Relaxed structures from a DFT study of a vacancy of W in free-standing monolayer 2H-WTe2

They can include metastable forms and reference structures, such as a clean host or a free molecule. Learned potentials proposed many of the starting structures, and made any amorphous part.

A slab (Te72W35, charge +1, net moment 3 μB), relaxed in r2SCAN+rVV10:
107
Lattice="21.2283 0 0 -10.6142 18.3843 0 0 0 20" pbc="T T F"
Te -1.761 5.159 8.125
Te 1.761 5.158 8.127
Te -7.025 14.279 8.125
Te 7.028 14.28 8.126
Te -5.265 17.329 8.125
Te 5.264 17.33 8.124
Te 3.545 2.047 8.185
Te 7.08 2.033 8.218
Te 10.614 2.046 8.186
Te 14.149 2.034 8.214
Te 17.684 2.048 8.186
Te 5.302 5.114 8.215
Te 8.845 5.107 8.201
Te 12.384 5.107 8.203
Te 15.927 5.115 8.215
Te -3.544 8.177 8.202
Te 0 8.174 8.234
Te 3.545 8.177 8.201
Te 7.079 8.169 8.187
Te 10.614 8.171 8.201
Te 14.15 8.169 8.186
Te -5.304 11.226 8.2
Te -1.761 11.239 8.184
Te 1.762 11.239 8.185
Te 5.305 11.226 8.2
Te 8.836 11.236 8.215
Te 12.394 11.236 8.217
Te -3.534 14.297 8.237
Te 0 14.29 8.184
Te 3.535 14.297 8.233
Te 10.614 14.292 8.184
Te -1.76 17.365 8.2
Te 1.76 17.365 8.202
Te 0 1.993 8.481
Te -8.887 17.387 8.49
Te 8.887 17.39 8.479
W 3.761 0.016 10
W 10.613 0.02 10
W 17.472 0.014 9.998
W 5.293 3.058 10
W 8.862 3.061 10
W 12.368 3.059 10
W 15.933 3.057 9.999
W 1.89 3.243 10
W 19.34 3.246 9.999
W -3.492 6.129 10
W 0 6.071 10
W 3.494 6.129 10
W 7.08 6.143 10
W 10.613 6.129 10
W 14.15 6.144 10
W -1.791 9.218 10
W 1.792 9.217 10
W 5.323 9.183 10
W 8.835 9.182 10
W 12.395 9.18 10
W 15.904 9.183 10
W -3.527 12.221 10
W 3.528 12.224 10
W -7.049 12.296 10
W 0 12.257 10
W 7.053 12.295 9.999
W 10.613 12.272 10
W 8.751 15.127 9.998
W 12.481 15.119 10
W -1.732 15.328 10
W 1.736 15.326 10
W -5.359 15.35 10.001
W 5.356 15.35 9.998
W -3.559 18.341 10.001
W 3.561 18.345 9.999
Te -0.001 1.992 11.518
Te -8.887 17.386 11.511
Te 8.887 17.39 11.517
Te 3.545 2.047 11.815
Te 7.08 2.034 11.783
Te 10.615 2.046 11.815
Te 14.149 2.034 11.785
Te 17.684 2.046 11.812
Te 5.302 5.115 11.786
Te 8.845 5.107 11.799
Te 12.384 5.107 11.798
Te 15.927 5.114 11.785
Te -3.544 8.177 11.798
Te 0 8.174 11.766
Te 3.545 8.177 11.799
Te 7.079 8.17 11.813
Te 10.614 8.171 11.799
Te 14.15 8.169 11.815
Te -5.304 11.226 11.8
Te -1.761 11.239 11.816
Te 1.763 11.239 11.814
Te 5.305 11.227 11.799
Te 8.836 11.237 11.785
Te 12.393 11.237 11.783
Te -3.534 14.297 11.764
Te 0.001 14.29 11.816
Te 3.536 14.297 11.765
Te 10.613 14.292 11.814
Te -1.759 17.365 11.801
Te 1.761 17.365 11.798
Te -1.761 5.158 11.874
Te 1.761 5.158 11.873
Te -7.026 14.279 11.876
Te 7.028 14.281 11.871
Te -5.265 17.33 11.876
Te 5.266 17.331 11.873

A slab (Te72W35, charge +1, net moment 3 μB), relaxed in rev-vdW-DF2:
107
Lattice="21.2486 0 0 -10.6243 18.4018 0 0 0 20" pbc="T T F"
Te -1.761 5.16 8.108
Te 1.762 5.16 8.109
Te -7.036 14.296 8.108
Te 7.036 14.296 8.107
Te -5.275 17.347 8.109
Te 5.273 17.347 8.106
Te 3.548 2.049 8.161
Te 7.085 2.035 8.202
Te 10.625 2.047 8.169
Te 14.164 2.035 8.201
Te 17.702 2.049 8.16
Te 5.305 5.118 8.201
Te 8.853 5.111 8.185
Te 12.396 5.111 8.186
Te 15.944 5.118 8.201
Te -3.547 8.184 8.185
Te 0 8.181 8.22
Te 3.547 8.184 8.185
Te 7.085 8.177 8.169
Te 10.625 8.179 8.185
Te 14.164 8.177 8.169
Te -5.31 11.238 8.185
Te -1.763 11.25 8.168
Te 1.763 11.25 8.168
Te 5.31 11.238 8.184
Te 8.845 11.248 8.201
Te 12.405 11.248 8.202
Te -3.54 14.311 8.222
Te 0 14.304 8.167
Te 3.539 14.311 8.22
Te 10.624 14.305 8.159
Te -1.764 17.381 8.185
Te 1.762 17.381 8.185
Te 0.001 1.995 8.469
Te -8.896 17.404 8.473
Te 8.895 17.404 8.468
W 3.763 0.028 10.001
W 10.624 0.019 10
W 17.486 0.026 9.998
W 5.292 3.056 10.001
W 8.87 3.062 10.001
W 12.379 3.061 10
W 15.956 3.055 10
W 1.904 3.244 10.001
W 19.346 3.244 10
W -3.491 6.133 10
W 0 6.072 10.001
W 3.492 6.134 10
W 10.624 6.134 10.001
W 7.087 6.15 10
W 14.163 6.15 10
W -1.794 9.227 10
W 1.794 9.227 10
W 5.329 9.191 10
W 8.842 9.19 10
W 12.408 9.189 10.001
W 15.92 9.191 10.001
W -3.53 12.233 10.001
W 3.531 12.234 10
W -7.057 12.312 10.001
W 0 12.268 10
W 7.058 12.311 10
W 10.624 12.291 10
W 8.767 15.131 9.999
W 12.481 15.128 10
W -1.735 15.342 10.001
W 1.736 15.341 10
W -5.367 15.367 10.001
W 5.366 15.366 9.999
W -3.567 18.358 10.001
W 3.567 18.359 10
Te 0.001 1.994 11.531
Te -8.897 17.403 11.529
Te 8.895 17.404 11.529
Te 3.548 2.049 11.841
Te 7.085 2.035 11.799
Te 10.625 2.047 11.832
Te 14.164 2.035 11.799
Te 17.702 2.047 11.838
Te 5.305 5.118 11.8
Te 8.853 5.111 11.816
Te 12.396 5.111 11.815
Te 15.944 5.117 11.799
Te -3.547 8.184 11.816
Te 0 8.181 11.78
Te 3.547 8.184 11.816
Te 7.085 8.178 11.832
Te 10.624 8.179 11.816
Te 14.164 8.177 11.832
Te -5.31 11.238 11.817
Te -1.763 11.25 11.833
Te 1.764 11.25 11.833
Te 5.31 11.238 11.816
Te 8.845 11.249 11.799
Te 12.404 11.249 11.799
Te -3.539 14.311 11.78
Te 0 14.304 11.833
Te 3.54 14.311 11.78
Te 10.623 14.306 11.84
Te -1.763 17.381 11.817
Te 1.763 17.381 11.815
Te -1.762 5.159 11.892
Te 1.762 5.16 11.892
Te -7.037 14.296 11.893
Te 7.037 14.297 11.891
Te -5.275 17.348 11.894
Te 5.275 17.348 11.891

A slab (Te72W35, net moment 4 μB), relaxed in rev-vdW-DF2:
107
Lattice="21.2486 0 0 -10.6243 18.4018 0 0 0 20" pbc="T T F"
Te -1.755 5.148 8.14
Te 1.776 5.173 8.121
Te -7.053 14.31 8.114
Te 7.032 14.277 8.121
Te 5.287 17.346 8.14
Te -5.294 17.354 8.113
Te 7.083 2.035 8.199
Te 10.631 2.044 8.175
Te 14.179 2.031 8.197
Te 17.737 2.027 8.184
Te 3.539 2.055 8.182
Te 5.311 5.12 8.195
Te 8.858 5.108 8.188
Te 12.405 5.106 8.187
Te 15.954 5.106 8.197
Te -3.543 8.185 8.183
Te -0.001 8.189 8.209
Te 3.547 8.191 8.184
Te 7.087 8.176 8.174
Te 10.63 8.177 8.188
Te 14.17 8.173 8.175
Te -5.316 11.243 8.188
Te 5.304 11.235 8.183
Te 8.846 11.242 8.195
Te 12.403 11.25 8.198
Te -1.769 11.252 8.172
Te 1.76 11.251 8.173
Te -3.549 14.316 8.218
Te -0.006 14.307 8.172
Te 3.531 14.307 8.209
Te 10.614 14.31 8.182
Te -1.771 17.384 8.188
Te 1.763 17.377 8.182
Te 0.041 2.049 8.341
Te 8.866 17.342 8.338
Te -8.949 17.437 8.448
W 3.723 0.011 10
W 10.626 0.011 10
W 15.966 3.049 10
W 5.305 3.067 10
W 8.869 3.058 10
W 12.394 3.058 10
W -1.818 3.183 10
W 1.859 3.236 10
W -3.505 6.143 10
W 0.014 6.107 10
W 3.515 6.149 10
W 7.089 6.146 10
W 10.633 6.129 10
W 14.173 6.139 10
W -1.789 9.226 10
W 1.786 9.225 10
W 5.325 9.193 10
W 8.846 9.19 10
W 12.411 9.192 10
W 15.928 9.194 10
W -3.537 12.243 10
W 3.528 12.242 10
W -7.067 12.315 10
W -0.005 12.271 10
W 7.057 12.283 10
W 10.621 12.274 10
W 8.751 15.176 10
W 12.474 15.174 10
W -1.748 15.343 10
W 1.739 15.338 10
W 5.342 15.335 10
W -5.369 15.368 10
W -3.575 18.364 10
W 3.55 18.365 10
W 6.958 18.384 10
Te -8.95 17.436 11.551
Te 0.041 2.049 11.66
Te 8.866 17.342 11.663
Te 7.083 2.035 11.801
Te 10.631 2.044 11.825
Te 14.179 2.031 11.802
Te 17.736 2.027 11.816
Te 3.539 2.055 11.818
Te 5.311 5.12 11.805
Te 8.858 5.108 11.812
Te 12.405 5.106 11.813
Te 15.954 5.106 11.803
Te -3.543 8.185 11.817
Te -0.001 8.189 11.792
Te 3.547 8.191 11.817
Te 7.087 8.176 11.826
Te 10.63 8.177 11.812
Te 14.17 8.173 11.825
Te -5.316 11.243 11.812
Te 5.304 11.235 11.817
Te 8.846 11.242 11.804
Te 12.403 11.25 11.801
Te -1.769 11.252 11.828
Te 1.761 11.251 11.827
Te -3.549 14.316 11.783
Te -0.006 14.307 11.828
Te 3.531 14.307 11.791
Te 10.614 14.31 11.818
Te -1.771 17.384 11.812
Te 1.763 17.377 11.817
Te -1.755 5.148 11.86
Te 1.776 5.173 11.879
Te -7.053 14.31 11.886
Te 7.032 14.277 11.878
Te 5.286 17.346 11.86
Te -5.294 17.354 11.887

A slab (Te72W35, charge -1, net moment 5 μB), relaxed in rev-vdW-DF2:
107
Lattice="21.2486 0 0 -10.6243 18.4018 0 0 0 20" pbc="T T F"
Te -1.764 5.148 8.142
Te 1.766 5.149 8.142
Te -7.048 14.299 8.141
Te 7.05 14.3 8.142
Te -5.283 17.357 8.143
Te 5.286 17.356 8.142
Te 3.525 2.036 8.194
Te 7.079 2.036 8.194
Te 10.625 2.043 8.181
Te 14.173 2.034 8.194
Te 17.726 2.034 8.197
Te 5.303 5.114 8.194
Te 8.851 5.11 8.188
Te 12.399 5.108 8.19
Te 15.948 5.111 8.196
Te -3.542 8.185 8.184
Te 0.001 8.186 8.204
Te 3.544 8.187 8.182
Te 7.083 8.18 8.181
Te 10.625 8.182 8.19
Te 14.167 8.177 8.18
Te -5.306 11.24 8.185
Te -1.766 11.248 8.175
Te 1.765 11.249 8.176
Te 5.307 11.242 8.183
Te 8.849 11.255 8.193
Te 12.402 11.253 8.195
Te -3.537 14.309 8.204
Te -0.002 14.307 8.176
Te 3.535 14.31 8.202
Te 10.624 14.333 8.196
Te -1.764 17.377 8.182
Te 1.765 17.377 8.184
Te 0 2.032 8.298
Te -8.863 17.384 8.294
Te 8.87 17.389 8.298
W 10.623 0.003 10
W 5.302 3.062 9.999
W 8.859 3.062 10
W 12.393 3.058 10
W 15.948 3.06 10.001
W -1.809 3.182 10.001
W 1.813 3.182 10
W -3.514 6.146 10.001
W 0 6.116 10
W 3.517 6.15 9.999
W 7.082 6.141 9.999
W 10.624 6.133 10
W 14.17 6.141 10
W -1.782 9.22 10
W 1.784 9.219 10
W 5.316 9.2 9.999
W 8.847 9.201 10
W 12.405 9.198 10
W 15.932 9.197 10
W -3.53 12.248 10
W -7.058 12.284 10
W -0.002 12.268 10
W 3.531 12.25 9.999
W 7.06 12.284 9.999
W 10.625 12.278 10
W -8.773 15.243 9.999
W 8.775 15.245 10.001
W -5.329 15.345 10
W -1.75 15.338 10
W 1.749 15.335 10
W 5.328 15.343 9.999
W -6.965 18.381 9.999
W -3.542 18.374 10
W 3.545 18.373 10
W 6.967 18.378 10.001
Te 0.002 2.032 11.702
Te -8.867 17.388 11.701
Te 8.866 17.385 11.707
Te 3.525 2.036 11.805
Te 7.079 2.037 11.805
Te 10.625 2.043 11.819
Te 14.172 2.034 11.807
Te 17.727 2.034 11.805
Te 5.303 5.113 11.804
Te 8.851 5.11 11.811
Te 12.399 5.108 11.81
Te 15.948 5.111 11.806
Te -3.542 8.186 11.817
Te 0.001 8.186 11.796
Te 3.544 8.187 11.817
Te 7.083 8.18 11.818
Te 10.625 8.182 11.81
Te 14.167 8.177 11.821
Te -5.307 11.24 11.816
Te -1.766 11.249 11.826
Te 1.765 11.249 11.823
Te 5.307 11.242 11.815
Te 8.849 11.254 11.806
Te 12.402 11.253 11.805
Te -3.537 14.31 11.796
Te -0.001 14.307 11.823
Te 3.535 14.309 11.797
Te 10.626 14.332 11.803
Te -1.764 17.377 11.818
Te 1.764 17.376 11.816
Te -1.763 5.149 11.859
Te 1.766 5.149 11.857
Te -7.048 14.3 11.859
Te 7.049 14.299 11.857
Te -5.284 17.358 11.856
Te 5.285 17.355 11.858

A slab (Te72W35, charge -2, net moment 4 μB), relaxed in rev-vdW-DF2:
107
Lattice="21.2486 0 0 -10.6243 18.4018 0 0 0 20" pbc="T T F"
Te -1.759 5.185 8.115
Te 1.759 5.186 8.117
Te 10.624 14.281 8.12
Te -5.283 17.352 8.112
Te 5.282 17.352 8.11
Te 3.485 2.009 8.247
Te 7.067 2.031 8.195
Te 10.624 2.041 8.173
Te 14.182 2.031 8.193
Te 17.764 2.008 8.249
Te 5.286 5.104 8.188
Te 8.843 5.102 8.198
Te 12.405 5.102 8.2
Te 15.963 5.104 8.188
Te -3.545 8.195 8.193
Te 0 8.202 8.201
Te 3.545 8.195 8.191
Te 7.077 8.173 8.188
Te 10.624 8.17 8.177
Te 14.171 8.173 8.186
Te -5.308 11.247 8.166
Te 5.307 11.246 8.166
Te 8.847 11.242 8.205
Te 12.401 11.242 8.207
Te -1.766 11.259 8.178
Te 1.766 11.259 8.18
Te -7.078 14.318 8.191
Te -3.541 14.306 8.203
Te 0 14.313 8.168
Te 3.541 14.306 8.201
Te 7.077 14.317 8.192
Te -1.771 17.377 8.195
Te 1.771 17.377 8.197
Te 0 2.069 8.308
Te -8.902 17.381 8.311
Te 8.897 17.379 8.306
W 10.623 0.014 9.999
W 8.86 3.044 10
W 12.39 3.042 10
W 5.303 3.065 10.001
W 15.944 3.065 10
W -1.773 3.269 10.001
W 1.774 3.267 10.001
W -3.506 6.145 10
W -0.002 6.135 10.001
W 3.507 6.148 10
W 7.058 6.13 10
W 10.623 6.137 9.999
W 14.192 6.132 10
W -5.32 9.221 10
W -1.777 9.231 10
W 1.778 9.229 10
W 5.316 9.221 10
W 8.858 9.178 10
W 12.391 9.175 10
W -3.544 12.244 10
W 3.545 12.246 9.999
W -7.042 12.261 10
W -0.002 12.285 9.999
W 7.042 12.258 10
W 10.623 12.297 10
W 8.907 15.21 10.001
W 12.341 15.21 10.002
W -1.749 15.324 9.999
W 1.75 15.322 9.999
W -5.302 15.378 10.001
W 5.3 15.379 10
W -6.963 18.286 10.002
W 6.962 18.284 10.001
W -3.57 18.368 10
W 3.572 18.37 10
Te 0 2.071 11.696
Te -8.9 17.381 11.695
Te 8.899 17.38 11.693
Te 3.485 2.01 11.755
Te 7.068 2.031 11.805
Te 10.624 2.041 11.826
Te 14.182 2.031 11.807
Te 17.764 2.008 11.753
Te 5.286 5.104 11.812
Te 8.844 5.102 11.801
Te 12.405 5.102 11.799
Te 15.962 5.104 11.812
Te -3.545 8.195 11.807
Te 0 8.202 11.799
Te 3.545 8.196 11.809
Te 7.077 8.173 11.811
Te 10.624 8.17 11.822
Te 14.171 8.173 11.814
Te -5.307 11.246 11.833
Te 5.307 11.246 11.833
Te 8.847 11.242 11.794
Te 12.401 11.242 11.793
Te -1.766 11.259 11.821
Te 1.766 11.259 11.819
Te -7.077 14.317 11.811
Te -3.54 14.306 11.797
Te 0 14.313 11.83
Te 3.54 14.306 11.798
Te 7.076 14.317 11.808
Te -1.77 17.376 11.804
Te 1.771 17.376 11.802
Te -1.759 5.186 11.887
Te 1.759 5.187 11.885
Te 10.623 14.28 11.882
Te -5.281 17.352 11.89
Te 5.281 17.352 11.89
